Relaxed structures from a DFT study of these cases:
- a Si dangling bond (backed by two N and one O) with Sb in place of the Si near the interface of SiO2 on Si3N4
- a Si dangling bond (backed by two N and one O) near the interface of SiO2 on Si3N4

They can include metastable forms and reference structures, such as a clean host or a free molecule. Learned potentials proposed many of the starting structures, and made any amorphous part.

A periodic cell (H10N81O75SbSi96), relaxed in r2SCAN:
263
Lattice="11.3 0 0 0 11.3 0 0.0291 0.0511 25.4063" pbc="T T T"
Sb 9.514 2.091 0.119
O 6.295 10.143 0.145
Si 6.879 8.629 0.249
N 1.792 6.459 0.333
Si 3.217 9.718 0.31
O 10.54 10.602 0.312
O 9 5.904 0.359
N 10.718 7.865 0.418
O 5.014 5.905 0.779
N 4.191 8.35 0.811
O 11.118 3.003 0.863
N 1.677 9.253 0.87
Si 1.134 2.027 1.044
Si 6.138 4.771 1.082
N 3.77 11.133 1.093
N 8.208 3.043 1.298
Si 3.473 3.812 1.326
Si 5.503 10.906 1.297
Si 10.009 6.62 1.41
N 6.24 1.036 1.642
O 2.553 2.518 1.663
N 5.081 3.507 1.732
N 6.631 7.96 1.829
N 9.132 0.671 1.851
Si 10.586 11.114 1.909
N 11.199 5.508 1.993
Si 1.525 6.122 1.956
Si 7.761 1.556 2.129
N 0.626 0.902 2.21
N 2.711 4.95 2.333
N 7.119 5.274 2.426
Si 5.029 8.403 2.375
Si 1.303 9.177 2.568
Si 5.503 2.153 2.741
Si 8.026 3.869 2.8
N 10.986 9.748 2.849
N 5.195 10.04 2.81
N 9.149 7.105 2.9
Si 3.748 11.009 2.89
Si 7.394 6.916 2.953
H 10.268 9.042 2.972
N 1.481 7.529 3.069
N 7.056 2.539 3.449
Si 10.969 4.603 3.437
H 3.625 6.864 3.465
N 2.37 10.177 3.507
N 4.288 1.255 3.643
N 0.87 3.42 3.736
N 9.484 3.831 3.728
N 4.404 7.466 3.684
Si 0.686 1.692 3.823
Si 2.376 4.233 3.85
H 9.698 1.837 4.08
N 10.445 1.268 4.445
Si 9.657 6.71 4.538
N 11.159 5.984 4.635
N 6.823 7.366 4.585
N 2.415 5.659 4.734
Si 1.339 6.908 4.719
N 1.935 1.133 4.904
N 3.424 3.512 4.996
Si 3.504 1.849 5.112
N 8.441 5.541 5.119
Si 1.877 10.705 5.093
H 7.407 2.453 5.21
Si 5.239 7.193 5.159
Si 9.03 4.002 5.452
N 0.313 10.392 5.671
Si 10.269 0.296 5.78
Si 7.784 6.829 5.927
N 9.264 7.766 5.854
N 8.063 2.696 5.967
Si 3.303 4.974 5.964
N 4.864 5.651 6.025
N 1.843 7.689 6.211
N 3.063 10.132 6.232
N 8.909 10.668 6.279
H 10.87 4.962 6.359
H 5.546 10.666 6.411
N 10.183 4.273 6.646
N 5.058 8.262 6.556
N 4.161 1.522 6.69
Si 3.346 8.511 6.794
Si 9.288 9.071 6.901
Si 4.275 11.118 6.966
N 10.732 0.843 7.311
N 2.272 5.157 7.377
Si 5.788 5.257 7.438
N 7 6.54 7.405
Si 0.353 10.627 7.377
Si 7.465 2.476 7.554
N 6.058 3.529 7.655
Si 1.818 6.782 7.742
N 7.691 9.148 7.757
Si 7.976 10.884 7.756
N 6.792 0.857 7.922
Si 6.323 8.123 7.858
N 10.754 9.277 7.958
Si 4.668 2.536 8.091
N 1.627 0.193 8.152
Si 10.25 3.782 8.243
N 0.584 3.144 8.28
N 3.157 7.679 8.325
Si 0.526 1.48 8.413
N 8.923 2.705 8.514
Si 1.953 4.052 8.638
N 4.214 10.828 8.697
N 3.263 3.078 8.891
N 4.896 5.532 8.856
N 0.577 6.941 8.949
Si 5.659 0.358 9.24
N 8.874 11.16 9.197
Si 0.234 8.596 9.308
Si 4.287 7.006 9.445
Si 2.594 10.953 9.439
N 5.609 8.136 9.471
Si 9.399 1.459 9.601
N 10.214 4.846 9.59
H 5.266 4.973 9.617
N 5.094 1.846 9.716
N 1.692 9.534 9.878
N 11.084 1.259 9.979
H 9.357 4.829 10.124
N 1.7 4.817 10.174
Si 0.237 5.728 10.21
N 6.463 10.638 10.305
Si 3.566 2.286 10.426
N 2.413 0.98 10.678
Si 8.049 11.17 10.685
Si 5.858 9.131 10.849
N 10.895 8.679 10.899
N 8.431 1.573 10.997
N 3.852 6.489 11.041
H 8.785 7.043 11.053
Si 0.648 0.854 11.38
Si 2.918 5.013 11.36
Si 1.166 9.205 11.476
N 3.672 3.471 11.719
N 11.156 6.242 11.847
Si 9.965 7.535 11.776
O 7.03 8.733 11.941
N 4.455 9.178 11.918
N 8.701 10.745 12.242
Si 3.755 7.637 12.323
N 0.94 10.67 12.289
N 2.026 8.005 12.413
Si 9.079 1.16 12.505
N 10.78 1.591 12.606
O 2.223 5.405 12.791
O 5.618 4.743 12.93
Si 1.141 6.603 12.944
Si 7.428 9.934 13.009
N 6.082 11.065 13.043
Si 4.539 3.541 13.256
N 9.618 8.162 13.332
Si 4.601 10.25 13.322
H 10.181 8.987 13.519
O 3.254 11.135 13.538
O 5.42 2.248 13.604
O 8.05 1.622 13.701
N 4.656 7.053 13.757
Si 1.692 10.745 13.814
Si 6.014 5.965 13.916
O 7.465 6.753 13.906
Si 6.509 1.142 13.973
Si 0.121 1.891 14.137
O 1.225 3.063 14.166
O 0.828 6.869 14.527
Si 8.419 7.947 14.532
O 0.899 0.557 14.643
O 3.618 3.754 14.623
O 1.517 9.419 14.692
N 7.566 9.443 14.66
N 4.84 9.549 14.907
O 10.283 2.23 15.214
Si 4.515 7.918 15.249
O 6.196 5.162 15.328
Si 2.26 3.287 15.409
O 6.384 0.529 15.488
Si 1.527 8.009 15.466
Si 6.281 10.187 15.642
O 3.048 7.616 15.84
O 9.125 7.777 15.975
O 2.439 1.869 16.235
O 5.636 7.407 16.334
O 1.522 4.352 16.444
Si 6.335 5.976 16.716
Si 10.255 2.006 16.808
O 10.501 5.783 16.823
O 0.816 8.228 16.893
O 8.758 1.555 17.146
Si 9.309 6.79 17.24
O 0.093 0.965 17.266
O 7.829 6.104 17.338
O 6.164 9.951 17.254
Si 1.7 0.895 17.362
Si 0.218 4.666 17.401
O 1.977 10.572 17.473
O 10.592 3.365 17.586
O 5.474 5.143 17.759
Si 1.225 9.254 18.097
O 4.695 2.794 18.36
Si 7.982 1.791 18.534
O 7.288 3.256 18.584
Si 5.843 10.77 18.621
O 6.846 0.703 18.707
O 2.27 1.574 18.725
Si 5.81 3.912 18.734
O 9.681 7.504 18.664
O 11.102 9.709 18.735
O 4.386 0.162 18.754
O 0.619 5.129 18.886
Si 3.837 1.646 19.12
O 2.106 8.407 19.193
Si 9.991 8.846 19.543
O 9.069 1.498 19.69
O 8.572 9.581 19.769
O 6.042 9.846 19.944
O 5.746 4.609 20.186
O 3.848 6.56 20.202
Si 0.762 4.987 20.486
Si 2.523 7.477 20.476
O 3.94 2.117 20.662
O 1.849 3.811 20.708
O 1.331 6.449 20.935
Si 7.384 9.847 20.857
Si 4.845 5.61 21.083
O 10.616 8.744 21.051
Si 8.989 0.992 21.222
O 10.671 4.56 21.276
Si 3.141 3.242 21.501
O 7.686 11.333 21.492
O 10.262 0.072 21.598
O 2.903 8.459 21.718
O 8.978 2.417 22.012
O 3.993 4.544 21.969
O 5.802 6.537 21.975
O 7.286 8.716 22.014
Si 10.853 9.961 22.131
Si 10.059 3.563 22.431
O 1.132 10.262 22.361
O 2.659 2.442 22.795
Si 6.818 7.407 22.873
O 11.278 2.684 23.014
Si 2.2 9.202 22.962
O 8.107 6.484 23.255
O 10.133 9.479 23.492
Si 1.422 2.92 23.686
O 9.331 4.31 23.699
O 1.462 4.604 23.728
O 1.276 8.139 23.778
O 3.686 6.535 24
O 3.23 9.819 24.061
Si 8.326 5.38 24.429
N 6.127 7.779 24.395
Si 2.545 5.493 24.572
O 1.512 1.83 24.889
O 6.927 4.753 24.999
Si 4.715 7.154 25.133
Si 9.971 9.28 25.087
O 3.352 4.221 25.18
O 8.448 8.906 25.349
Si 1.075 7.98 25.372

A periodic cell (H10N81O75SbSi96, charge -2), relaxed in r2SCAN:
263
Lattice="11.3 0 0 0 11.3 0 0.0291 0.0511 25.4063" pbc="T T T"
Si 6.83 8.602 0.248
O 6.295 10.134 0.183
N 1.735 6.476 0.326
Si 3.201 9.727 0.315
O 9.003 5.896 0.368
O 10.231 10.651 0.446
N 10.678 7.911 0.452
O 11.154 3.286 0.682
O 4.965 5.909 0.783
N 4.134 8.347 0.843
N 1.633 9.296 0.835
Si 0.932 2.111 0.972
Si 6.081 4.759 1.071
N 3.768 11.14 1.083
Si 3.385 3.762 1.322
Si 5.509 10.923 1.318
Si 9.968 6.629 1.412
N 8.338 2.826 1.501
N 6.229 1.054 1.648
O 2.407 2.5 1.616
N 5.004 3.495 1.728
N 6.591 7.937 1.837
N 11.18 5.575 2.041
Si 1.501 6.14 1.955
Si 10.344 11.129 2.033
N 0.336 1.056 2.195
Si 7.787 1.392 2.274
N 2.675 4.95 2.328
N 7.081 5.224 2.43
Si 5.003 8.416 2.385
Si 1.272 9.209 2.542
N 8.845 0.21 2.618
Si 5.493 2.166 2.731
Si 7.982 3.8 2.832
N 5.163 10.049 2.825
Si 7.358 6.87 2.942
N 9.101 7.088 2.922
N 11.001 9.769 2.881
Si 3.726 11.037 2.872
N 1.495 7.561 3.063
H 10.285 9.081 3.082
Si 10.927 4.648 3.45
N 6.978 2.535 3.528
H 3.571 6.917 3.484
N 2.331 10.233 3.478
N 4.24 1.276 3.63
N 4.371 7.487 3.705
Si 0.573 1.766 3.817
N 0.83 3.481 3.77
N 9.451 3.897 3.753
Si 2.338 4.267 3.849
H 9.639 1.198 3.854
N 10.382 1.398 4.56
Si 9.616 6.717 4.555
N 6.792 7.334 4.593
N 2.393 5.694 4.74
N 11.136 6.037 4.671
Si 1.314 6.944 4.706
N 1.867 1.177 4.888
N 3.384 3.535 5.001
Si 3.451 1.869 5.079
Si 1.832 10.75 5.06
H 7.387 2.474 5.2
N 8.439 5.542 5.207
Si 5.212 7.199 5.16
Si 9.031 3.984 5.454
N 0.295 10.396 5.7
Si 10.26 0.328 5.806
Si 7.752 6.835 5.946
N 9.217 7.796 5.868
N 8.028 2.716 5.99
Si 3.272 4.989 5.958
N 4.828 5.668 6.05
N 1.825 7.712 6.219
N 3.036 10.161 6.21
H 10.893 4.922 6.343
N 8.902 10.692 6.31
H 5.53 10.694 6.402
N 10.208 4.235 6.642
N 5.033 8.284 6.561
N 4.124 1.542 6.68
Si 3.319 8.542 6.781
Si 9.261 9.089 6.908
Si 4.25 11.14 6.94
N 10.72 0.846 7.352
N 2.245 5.171 7.386
Si 5.76 5.274 7.448
N 6.963 6.564 7.432
Si 0.341 10.631 7.39
Si 7.446 2.498 7.558
N 6.033 3.547 7.68
Si 1.803 6.8 7.735
N 7.661 9.175 7.781
Si 7.96 10.904 7.76
N 6.775 0.872 7.935
Si 6.292 8.149 7.856
N 10.735 9.289 7.988
Si 4.646 2.543 8.074
N 1.617 0.195 8.172
Si 10.243 3.784 8.242
N 0.576 3.144 8.325
N 3.138 7.7 8.328
Si 0.52 1.481 8.435
N 8.905 2.721 8.542
Si 1.942 4.064 8.642
N 4.204 10.834 8.684
N 3.249 3.088 8.894
N 4.866 5.545 8.87
N 0.575 6.953 8.969
Si 5.644 0.364 9.231
N 8.849 11.178 9.215
Si 0.228 8.606 9.318
Si 4.264 7.024 9.443
Si 2.596 10.955 9.439
N 5.582 8.157 9.482
Si 9.39 1.47 9.615
N 10.212 4.855 9.595
H 5.24 4.988 9.63
N 5.078 1.849 9.712
N 1.695 9.54 9.896
N 11.076 1.254 10.006
H 9.344 4.859 10.111
N 1.697 4.824 10.189
Si 0.235 5.734 10.214
N 6.436 10.658 10.329
Si 3.561 2.293 10.416
N 2.415 0.983 10.693
Si 8.025 11.185 10.694
N 10.903 8.686 10.921
Si 5.841 9.142 10.854
N 8.429 1.579 11.029
N 3.848 6.498 11.05
H 8.788 7.057 11.079
Si 0.658 0.844 11.388
Si 2.921 5.019 11.362
Si 1.178 9.202 11.488
N 3.698 3.484 11.708
Si 9.977 7.542 11.793
N 11.156 6.242 11.863
O 7.013 8.727 11.947
N 4.447 9.182 11.944
N 8.691 10.73 12.242
Si 3.761 7.634 12.334
N 0.965 10.663 12.311
N 2.031 7.998 12.428
Si 9.087 1.135 12.52
N 10.78 1.557 12.628
O 2.228 5.398 12.802
O 5.675 4.748 12.905
Si 1.146 6.598 12.953
Si 7.424 9.92 13.016
N 6.084 11.052 13.071
Si 4.596 3.54 13.217
Si 4.601 10.243 13.348
N 9.639 8.172 13.353
H 10.192 9.006 13.525
O 5.484 2.252 13.575
O 3.264 11.144 13.584
O 8.086 1.577 13.751
N 4.681 7.037 13.761
Si 1.703 10.73 13.839
Si 6.05 5.963 13.909
O 7.497 6.76 13.915
Si 6.531 1.124 13.995
O 1.356 2.931 14.044
Si 0.158 1.858 14.136
O 0.837 6.863 14.539
O 3.688 3.739 14.591
Si 8.444 7.954 14.554
O 0.862 0.499 14.687
O 1.568 9.394 14.705
N 7.574 9.438 14.671
N 4.847 9.524 14.927
O 10.398 2.334 15.238
Si 2.32 3.237 15.325
O 6.245 5.143 15.31
Si 4.536 7.887 15.26
O 6.376 0.515 15.51
Si 1.553 7.989 15.482
Si 6.286 10.168 15.661
O 3.07 7.572 15.847
O 9.148 7.789 15.999
O 2.477 1.854 16.217
O 1.528 4.338 16.253
O 5.66 7.365 16.338
Si 6.379 5.939 16.711
Si 10.33 2.06 16.829
O 10.535 5.781 16.791
O 0.847 8.223 16.906
O 8.817 1.627 17.105
O 0.139 0.987 17.283
Si 0.316 4.69 17.305
O 7.874 6.086 17.329
Si 9.354 6.784 17.252
O 6.175 9.902 17.266
Si 1.749 0.893 17.369
O 1.999 10.566 17.472
O 10.703 3.4 17.624
O 5.535 5.076 17.738
Si 1.268 9.242 18.118
O 4.76 2.757 18.399
Si 8.041 1.754 18.514
O 6.898 0.666 18.621
O 7.349 3.217 18.625
Si 5.895 10.732 18.645
O 2.342 1.559 18.722
O 0.946 5.191 18.682
O 9.746 7.472 18.679
O 4.439 0.126 18.786
Si 5.872 3.882 18.763
O 11.149 9.672 18.777
Si 3.9 1.613 19.163
O 2.194 8.413 19.18
O 9.142 1.366 19.616
Si 10.038 8.807 19.598
O 8.604 9.512 19.796
O 6.104 9.826 19.97
O 5.811 4.62 20.184
O 3.9 6.535 20.198
Si 0.938 4.956 20.288
Si 2.583 7.462 20.468
O 2.062 3.831 20.573
O 4.018 2.058 20.708
O 10.809 4.406 20.818
O 1.375 6.428 20.845
Si 7.438 9.797 20.914
Si 4.905 5.605 21.105
O 10.648 8.725 21.107
Si 9.05 0.974 21.194
Si 3.228 3.226 21.52
O 7.743 11.314 21.479
O 10.314 0.055 21.584
O 2.924 8.43 21.723
O 9.03 2.458 21.843
O 4.098 4.51 21.993
O 5.825 6.569 21.966
Si 10.151 3.64 22.129
O 7.335 8.679 22.071
Si 10.891 9.964 22.181
O 1.18 10.254 22.343
O 2.664 2.464 22.793
O 0.032 2.739 22.781
Si 6.83 7.362 22.965
Si 2.217 9.177 22.971
O 9.527 4.745 23.071
O 7.999 6.415 23.453
Si 1.376 2.937 23.641
O 10.189 9.552 23.561
O 1.454 4.627 23.66
O 1.258 8.136 23.767
O 3.634 6.533 24.003
O 3.243 9.799 24.062
Si 8.479 5.109 24.436
N 6.015 7.83 24.391
Si 2.488 5.497 24.573
O 1.383 1.823 24.827
O 6.904 4.673 25.054
Si 4.655 7.156 25.147
Si 9.883 9.312 25.142
Sb 9.389 2.747 25.219
O 3.28 4.221 25.185
O 8.379 8.805 25.234
Si 1.02 8.005 25.367

A periodic cell (H10N81O75SbSi96, charge -1, net moment 1 μB), relaxed in r2SCAN:
263
Lattice="11.3 0 0 0 11.3 0 0.0291 0.0511 25.4063" pbc="T T T"
O 6.319 10.128 0.17
O 9.069 5.834 0.33
N 1.771 6.472 0.329
Si 6.839 8.596 0.252
Si 3.211 9.721 0.315
N 10.697 7.872 0.433
O 10.273 10.598 0.46
O 11.212 3.2 0.731
O 5.021 5.88 0.721
N 4.156 8.335 0.834
N 1.651 9.282 0.848
Si 1.037 2.049 1.019
Si 6.129 4.746 1.053
N 3.787 11.128 1.085
Si 3.434 3.763 1.311
Si 5.526 10.909 1.311
N 8.363 2.822 1.435
Si 10.009 6.606 1.412
N 6.254 1.038 1.635
O 2.496 2.477 1.636
N 5.06 3.485 1.686
N 6.603 7.913 1.827
N 11.214 5.541 2.022
Si 1.537 6.126 1.957
Si 10.392 11.097 2.048
N 0.415 0.999 2.223
Si 7.804 1.386 2.265
N 2.717 4.937 2.319
N 7.14 5.212 2.382
Si 5.02 8.401 2.387
N 8.887 0.222 2.585
Si 1.304 9.19 2.559
Si 5.521 2.154 2.717
Si 8.037 3.786 2.8
N 5.193 10.035 2.815
Si 7.383 6.858 2.937
N 9.128 7.069 2.897
N 11.026 9.734 2.896
Si 3.755 11.023 2.88
N 1.523 7.539 3.062
H 10.312 9.045 3.095
Si 10.966 4.626 3.447
N 7.018 2.535 3.486
H 3.569 6.931 3.495
N 2.365 10.213 3.488
N 4.28 1.268 3.627
N 9.487 3.871 3.732
N 4.393 7.472 3.7
Si 0.621 1.744 3.842
N 0.873 3.459 3.753
Si 2.38 4.249 3.845
H 9.677 1.228 3.858
Si 9.643 6.702 4.543
N 10.418 1.392 4.564
N 6.813 7.315 4.575
N 2.42 5.675 4.733
N 11.161 6.016 4.65
Si 1.341 6.925 4.711
N 1.912 1.161 4.896
N 3.423 3.523 4.996
Si 3.493 1.858 5.09
Si 1.864 10.733 5.076
H 7.396 2.464 5.203
N 8.458 5.528 5.166
Si 5.234 7.185 5.161
Si 9.049 3.971 5.44
N 0.321 10.39 5.697
Si 10.281 0.315 5.807
N 9.24 7.781 5.849
Si 7.777 6.817 5.932
N 8.042 2.708 5.978
Si 3.297 4.978 5.961
N 4.854 5.655 6.044
N 1.849 7.699 6.212
N 3.064 10.148 6.217
H 10.903 4.923 6.338
N 8.92 10.68 6.298
H 5.55 10.679 6.414
N 10.216 4.236 6.632
N 5.06 8.27 6.554
N 4.154 1.532 6.685
Si 3.346 8.528 6.783
Si 9.283 9.077 6.898
Si 4.273 11.129 6.955
N 10.738 0.837 7.348
N 2.267 5.164 7.381
Si 5.783 5.262 7.448
N 6.992 6.549 7.416
Si 0.361 10.623 7.391
Si 7.464 2.487 7.554
N 6.053 3.537 7.676
Si 1.822 6.793 7.737
N 7.687 9.16 7.767
Si 7.98 10.893 7.757
N 6.795 0.863 7.932
Si 6.32 8.134 7.854
N 10.753 9.276 7.974
Si 4.666 2.539 8.085
N 1.637 0.191 8.167
Si 10.259 3.779 8.234
N 0.593 3.141 8.305
N 3.159 7.693 8.324
Si 0.54 1.478 8.43
N 8.925 2.712 8.524
Si 1.957 4.058 8.641
N 4.22 10.83 8.693
N 3.266 3.085 8.896
N 4.89 5.54 8.867
N 0.59 6.947 8.96
Si 5.662 0.362 9.236
N 8.874 11.166 9.206
Si 0.239 8.599 9.314
Si 4.285 7.018 9.443
Si 2.608 10.952 9.445
N 5.606 8.147 9.474
Si 9.406 1.463 9.601
N 10.222 4.852 9.583
H 5.261 4.982 9.629
N 5.094 1.847 9.718
N 1.701 9.537 9.892
N 11.09 1.258 9.994
H 9.357 4.845 10.103
N 1.705 4.821 10.183
Si 0.243 5.731 10.21
N 6.46 10.649 10.318
Si 3.573 2.291 10.424
N 2.423 0.983 10.691
Si 8.047 11.18 10.687
Si 5.857 9.139 10.848
N 10.903 8.683 10.911
N 8.439 1.579 11.006
N 3.853 6.501 11.046
H 8.79 7.049 11.068
Si 0.661 0.854 11.386
Si 2.925 5.022 11.361
Si 1.173 9.209 11.484
N 3.688 3.483 11.717
Si 9.975 7.539 11.785
N 11.162 6.243 11.855
O 7.025 8.734 11.947
N 4.455 9.186 11.925
N 8.702 10.744 12.243
Si 3.759 7.644 12.326
N 0.949 10.672 12.302
N 2.031 8.01 12.427
Si 9.088 1.156 12.508
N 10.785 1.585 12.616
O 2.232 5.41 12.798
O 5.645 4.755 12.926
Si 1.148 6.606 12.95
Si 7.428 9.937 13.009
N 6.085 11.069 13.052
Si 4.564 3.55 13.242
N 9.631 8.168 13.343
Si 4.601 10.257 13.325
H 10.188 9 13.519
O 5.448 2.26 13.594
O 3.258 11.147 13.556
O 8.069 1.613 13.718
N 4.666 7.056 13.761
Si 1.696 10.749 13.826
Si 6.028 5.975 13.919
O 7.479 6.763 13.918
Si 6.523 1.145 13.977
Si 0.14 1.892 14.135
O 1.281 3.028 14.116
O 0.834 6.873 14.535
Si 8.43 7.96 14.542
O 3.65 3.758 14.615
O 0.888 0.548 14.662
O 1.533 9.422 14.703
N 7.57 9.451 14.662
N 4.841 9.551 14.909
O 10.332 2.297 15.221
O 6.212 5.168 15.329
Si 4.521 7.919 15.252
Si 2.285 3.283 15.376
O 6.384 0.535 15.493
Si 1.535 8.013 15.475
Si 6.282 10.191 15.639
O 3.056 7.614 15.847
O 9.131 7.8 15.991
O 2.447 1.879 16.232
O 5.644 7.408 16.337
O 1.526 4.366 16.37
Si 6.349 5.98 16.718
Si 10.28 2.05 16.812
O 10.508 5.799 16.814
O 0.822 8.239 16.901
O 8.772 1.618 17.117
O 6.159 9.948 17.248
O 0.098 0.987 17.269
O 7.843 6.114 17.34
Si 9.322 6.806 17.25
Si 1.707 0.911 17.365
Si 0.256 4.695 17.365
O 1.972 10.586 17.479
O 10.638 3.394 17.606
O 5.492 5.143 17.759
Si 1.23 9.263 18.109
O 4.704 2.808 18.377
Si 7.999 1.799 18.516
O 7.302 3.262 18.605
Si 5.846 10.786 18.607
O 4.392 0.181 18.742
O 6.858 0.712 18.654
O 2.279 1.591 18.725
Si 5.825 3.922 18.75
O 9.696 7.508 18.68
O 0.743 5.18 18.81
O 11.112 9.705 18.766
Si 3.844 1.66 19.133
O 2.134 8.425 19.189
O 9.097 1.459 19.645
Si 9.993 8.849 19.577
O 8.565 9.576 19.775
O 6.041 9.873 19.934
O 5.763 4.629 20.192
O 3.852 6.56 20.199
Si 0.821 4.998 20.415
Si 2.538 7.49 20.476
O 3.952 2.109 20.679
O 1.916 3.836 20.657
O 1.337 6.466 20.909
Si 7.377 9.873 20.858
O 10.707 4.537 21.107
Si 4.851 5.62 21.092
O 10.592 8.758 21.094
Si 9.004 1.008 21.2
O 7.684 0.068 21.464
Si 3.155 3.247 21.515
O 10.26 0.081 21.609
O 2.907 8.466 21.72
O 8.985 2.459 21.927
O 4.021 4.54 21.98
O 5.796 6.57 21.962
O 7.246 8.767 22.026
Si 10.849 9.979 22.175
Si 10.074 3.616 22.314
O 1.137 10.267 22.358
O 2.637 2.457 22.796
O 11.276 2.728 22.93
Si 6.77 7.461 22.892
Si 2.195 9.2 22.97
O 8.057 6.581 23.311
O 9.348 4.527 23.428
O 10.157 9.542 23.558
Si 1.387 2.924 23.69
O 1.44 4.615 23.695
O 1.259 8.141 23.771
O 3.644 6.528 23.989
O 3.234 9.807 24.062
Si 8.353 5.397 24.387
N 6.035 7.818 24.381
Si 2.503 5.49 24.571
O 1.447 1.786 24.86
O 6.996 4.69 25.004
Si 4.663 7.152 25.13
Si 9.898 9.275 25.141
O 3.298 4.208 25.172
O 8.397 8.758 25.261
Sb 9.585 2.362 25.35
Si 1.047 7.995 25.371
